Relaxed structures: Fm-3m NaCl(110) on I41/amd HfSiO4(101)

4 cells of NaCl(110) on 3 of HfSiO4(101), with [001] along [1-1-1]; the film is strained by +2.3% and −2.2% in the plane and +0.0% along its normal. The learned potential PET-MAD placed the film on the substrate, for up to three pairs of terminations. DFT then relaxed up to 6 Å on each side of the interface, with the rest of the substrate held and the rest of the film rigid, and the same atoms of each slab alone.

The interface (40 Cl, 30 Hf, 40 Na, 120 O and 30 Si atoms), relaxed in r2SCAN+rVV10:
260
Lattice="5.5123 0 0 -0.6751 15.8135 0 0 0 53.76" pbc="T T F"
O -0.031 1.599 6.538
O 3.131 4.772 6.537
O 1.581 6.87 6.538
O 4.744 10.043 6.537
O 3.194 12.141 6.538
O 0.844 15.314 6.537
Hf 4.502 3.33 6.707
Hf 0.602 8.601 6.707
Hf 2.214 13.872 6.707
O 2.877 2.126 6.997
O 4.489 7.397 6.997
O 0.589 12.668 6.997
Si 0.278 0.205 7.278
Si 1.891 5.476 7.278
Si 3.503 10.747 7.278
O 0.549 4.485 7.355
O 2.162 9.757 7.355
O 3.774 15.028 7.355
Si 2.955 2.187 8.574
Si 4.567 7.458 8.574
Si 0.667 12.729 8.574
O 4.289 3.175 8.721
O 0.389 8.446 8.721
O 2.001 13.717 8.721
O 0.404 0.3 8.957
O 2.016 5.571 8.957
O 3.629 10.842 8.957
O 3.137 0.805 9.385
O 1.688 2.768 9.385
O 4.75 6.077 9.385
O 3.301 8.039 9.385
O 0.85 11.348 9.385
O 4.913 13.31 9.385
Hf 0.305 4.306 9.672
Hf 1.918 9.577 9.672
Hf 3.53 14.848 9.672
Hf 1.39 1.03 10.746
Hf 3.002 6.301 10.746
Hf 4.614 11.572 10.746
O -0.039 2.537 11.095
O 4.026 4.492 11.095
O 1.573 7.808 11.095
O 0.126 9.763 11.095
O 3.186 13.079 11.095
O 1.739 15.034 11.095
O 1.267 5.015 11.358
O 2.879 10.287 11.358
O 4.491 15.558 11.358
O 2.858 2.115 11.849
O 4.47 7.386 11.849
O 0.57 12.657 11.849
Si 4.162 3.079 11.868
Si 0.262 8.351 11.868
Si 1.875 13.622 11.868
O 1.097 0.812 12.991
Si 1.406 5.118 12.971
O 2.71 6.083 12.991
Si 3.018 10.39 12.971
O 4.322 11.354 12.991
Si 4.631 15.661 12.971
O 4.301 3.182 13.481
O 0.401 8.454 13.481
O 2.014 13.725 13.481
O 4.002 0.392 13.768
O 1.545 3.712 13.768
O 0.102 5.663 13.768
O 3.158 8.983 13.768
O 1.714 10.934 13.768
O 4.77 14.255 13.768
Hf 2.55 1.886 14.074
Hf 4.162 7.158 14.074
Hf 0.262 12.429 14.074
Hf 5.306 3.925 15.177
Hf 1.406 9.197 15.177
Hf 3.018 14.468 15.177
O 2.241 0.149 15.483
O 0.798 2.1 15.483
O 3.854 5.42 15.483
O 2.41 7.371 15.483
O -0.046 10.691 15.483
O 4.023 12.642 15.483
O 3.554 2.63 15.77
O 5.167 7.901 15.77
O 1.267 13.172 15.77
Si 0.937 0.693 16.28
O 1.246 5 16.26
Si 2.55 5.965 16.28
O 2.858 10.271 16.26
Si 4.162 11.236 16.28
O 4.47 15.542 16.26
Si 3.693 2.733 17.383
O 4.997 3.697 17.402
Si -0.207 8.004 17.383
O 1.097 8.969 17.402
Si 1.406 13.275 17.383
O 2.71 14.24 17.402
O 1.076 0.797 17.893
O 2.689 6.068 17.893
O 4.301 11.339 17.893
O 3.833 1.326 18.179
O 2.389 3.277 18.179
O -0.067 6.598 18.179
O 4.002 8.548 18.179
O 1.545 11.869 18.179
O 0.102 13.819 18.179
Hf 0.937 4.772 18.485
Hf 2.55 10.043 18.485
Hf 4.162 15.314 18.485
Hf 2.081 1.54 19.588
Hf 3.693 6.811 19.588
Hf -0.207 12.082 19.588
O 0.629 3.034 19.895
O 4.698 4.985 19.895
O 2.241 8.305 19.895
O 0.798 10.256 19.895
O 3.854 13.577 19.895
O 2.41 15.527 19.895
O 0.329 0.244 20.181
O 1.942 5.515 20.181
O 3.554 10.786 20.181
O 3.533 2.614 20.672
Si 4.837 3.579 20.691
O 5.146 7.885 20.672
Si 0.937 8.85 20.691
O 1.246 13.156 20.672
Si 2.55 14.121 20.691
Si 0.469 0.347 21.794
O 1.773 1.312 21.814
Si 2.081 5.618 21.794
O 3.385 6.583 21.814
Si 3.693 10.889 21.794
O 4.997 11.854 21.814
O 4.969 3.679 22.319
O 1.061 8.949 22.308
O 2.687 14.22 22.299
O 4.667 0.888 22.564
O 2.221 4.211 22.581
O 0.779 6.163 22.597
O 3.816 9.472 22.57
O 2.377 11.429 22.57
O -0.074 14.742 22.568
Hf 3.239 2.404 22.916
Hf 4.829 7.658 22.914
Hf 0.945 12.924 22.907
Hf 0.458 4.424 24.023
Hf 2.043 9.669 23.984
Hf 3.683 14.951 23.954
O 2.945 0.654 24.286
O 1.49 2.614 24.28
O 4.557 5.94 24.339
O 3.059 7.86 24.297
O 0.649 11.211 24.326
O 4.724 13.162 24.328
O 1.998 13.679 24.607
O 4.224 3.141 24.722
O 0.264 8.447 24.65
O 0.322 0.258 24.944
O 1.977 5.457 25.046
O 3.539 10.77 24.97
Si 1.649 1.216 25.063
Si 3.253 6.485 25.137
Si 4.854 11.751 25.12
Si 2.088 13.764 26.239
O 0.247 4.18 26.315
Si 0.404 8.485 26.293
O 1.765 9.43 26.271
O 3.383 14.775 26.336
Si 4.407 3.237 26.365
O 1.733 1.276 26.657
O 3.315 6.6 26.734
O 4.901 11.789 26.722
O 0.77 14.367 26.914
Hf 0.115 0.055 27.034
O 0.596 7.033 26.956
O 2.315 12.37 26.991
O 4.607 1.809 27.123
O 4.696 9.163 27.124
Hf 3.239 10.579 27.072
O 3.241 3.952 27.238
Hf 1.72 5.364 27.182
Na 0.477 12.621 28.42
Na 2.791 1.522 28.518
Na 4.479 7.506 28.694
Cl 1.1 3.568 29.35
Cl 2.2 10.572 29.374
Na 3.953 3.937 29.529
Cl 2.032 6.653 29.509
Cl -0.022 15.561 29.477
Cl 3.835 1.604 31.166
Na 1.729 8.87 31.432
Cl 4.517 8.9 31.378
Na 1.128 1.438 31.515
Cl 4.137 13.014 31.451
Na 1.502 5.165 31.681
Cl 4.305 5.206 31.739
Na 1.393 13.025 31.678
Na 4.195 10.955 33.272
Cl 1.433 11.021 33.438
Na 3.838 14.973 33.394
Cl 1.081 15.118 33.39
Cl 1.45 3.167 33.537
Na 4.195 3.188 33.497
Cl 1.568 7.136 33.544
Na 4.326 7.187 33.498
Na 1.715 1.198 35.441
Cl 4.472 1.198 35.441
Na 1.547 5.151 35.441
Cl 4.303 5.151 35.441
Na 1.378 9.105 35.441
Cl 4.134 9.105 35.441
Na 1.209 13.058 35.441
Cl 3.965 13.058 35.441
Cl 1.631 3.175 37.403
Na 4.387 3.175 37.403
Cl 1.462 7.128 37.403
Na 4.218 7.128 37.403
Cl 1.294 11.081 37.403
Na 4.05 11.081 37.403
Cl 1.125 15.035 37.403
Na 3.881 15.035 37.403
Na 1.715 1.198 39.365
Cl 4.472 1.198 39.365
Na 1.547 5.151 39.365
Cl 4.303 5.151 39.365
Na 1.378 9.105 39.365
Cl 4.134 9.105 39.365
Na 1.209 13.058 39.365
Cl 3.965 13.058 39.365
Cl 1.631 3.175 41.327
Na 4.387 3.175 41.327
Cl 1.462 7.128 41.327
Na 4.218 7.128 41.327
Cl 1.294 11.081 41.327
Na 4.05 11.081 41.327
Cl 1.125 15.035 41.327
Na 3.881 15.035 41.327
Na 1.714 1.199 43.257
Cl 4.472 1.197 43.305
Na 1.545 5.152 43.257
Cl 4.303 5.151 43.305
Na 1.376 9.105 43.257
Cl 4.134 9.104 43.305
Na 1.208 13.059 43.257
Cl 3.966 13.057 43.305
Cl 1.633 3.175 45.226
Cl 1.464 7.129 45.226
Cl 1.295 11.082 45.226
Cl 1.127 15.036 45.226
Na 4.391 3.178 45.322
Na 4.223 7.131 45.322
Na 4.054 11.084 45.322
Na 3.885 15.038 45.322
Na 1.716 1.196 47.032
Na 1.548 5.15 47.032
Na 1.379 9.103 47.032
Na 1.21 13.056 47.032
Cl 4.474 1.198 47.238
Cl 4.306 5.151 47.238
Cl 4.137 9.105 47.238
Cl 3.968 13.058 47.238

The strained slab of Fm-3m NaCl(110) alone (40 Cl and 40 Na atoms), relaxed in r2SCAN+rVV10:
80
Lattice="5.5123 0 0 -0.6751 15.8135 0 0 0 30.72" pbc="T T F"
Cl 1.622 3.168 6.504
Cl 1.454 7.12 6.508
Cl 1.293 11.076 6.506
Cl 1.119 15.025 6.504
Na 4.373 3.17 6.706
Na 4.206 7.122 6.709
Na 4.048 11.075 6.709
Na 3.872 15.025 6.707
Na 1.71 1.19 8.411
Na 1.539 5.143 8.415
Na 1.374 9.101 8.415
Na 1.207 13.054 8.413
Cl 4.464 1.192 8.516
Cl 4.295 5.146 8.521
Cl 4.13 9.101 8.52
Cl 3.962 13.054 8.52
Cl 1.627 3.167 10.44
Cl 1.459 7.122 10.442
Cl 1.291 11.076 10.443
Cl 1.122 15.029 10.444
Na 4.385 3.173 10.487
Na 4.22 7.126 10.487
Na 4.048 11.079 10.489
Na 3.879 15.033 10.488
Na 1.714 1.194 12.418
Cl 4.471 1.194 12.418
Na 1.546 5.147 12.418
Cl 4.302 5.147 12.418
Na 1.377 9.1 12.418
Cl 4.133 9.1 12.418
Na 1.208 13.054 12.418
Cl 3.964 13.054 12.418
Cl 1.63 3.17 14.38
Na 4.386 3.17 14.38
Cl 1.461 7.124 14.38
Na 4.217 7.124 14.38
Cl 1.292 11.077 14.38
Na 4.048 11.077 14.38
Cl 1.124 15.03 14.38
Na 3.88 15.03 14.38
Na 1.714 1.194 16.342
Cl 4.471 1.194 16.342
Na 1.546 5.147 16.342
Cl 4.302 5.147 16.342
Na 1.377 9.1 16.342
Cl 4.133 9.1 16.342
Na 1.208 13.054 16.342
Cl 3.964 13.054 16.342
Cl 1.63 3.17 18.304
Na 4.386 3.17 18.304
Cl 1.461 7.124 18.304
Na 4.217 7.124 18.304
Cl 1.292 11.077 18.304
Na 4.048 11.077 18.304
Cl 1.124 15.03 18.304
Na 3.88 15.03 18.304
Na 1.713 1.194 20.235
Na 1.544 5.147 20.235
Na 1.375 9.101 20.235
Na 1.206 13.054 20.235
Cl 4.471 1.193 20.283
Cl 4.302 5.146 20.283
Cl 4.133 9.1 20.283
Cl 3.964 13.053 20.283
Cl 1.632 3.171 22.204
Cl 1.463 7.124 22.204
Cl 1.294 11.078 22.204
Cl 1.125 15.031 22.204
Na 4.39 3.173 22.3
Na 4.221 7.126 22.3
Na 4.053 11.08 22.3
Na 3.884 15.033 22.3
Na 1.715 1.192 24.01
Na 1.546 5.145 24.01
Na 1.377 9.098 24.01
Na 1.209 13.052 24.01
Cl 4.473 1.194 24.216
Cl 4.304 5.147 24.216
Cl 4.136 9.1 24.216
Cl 3.967 13.054 24.216
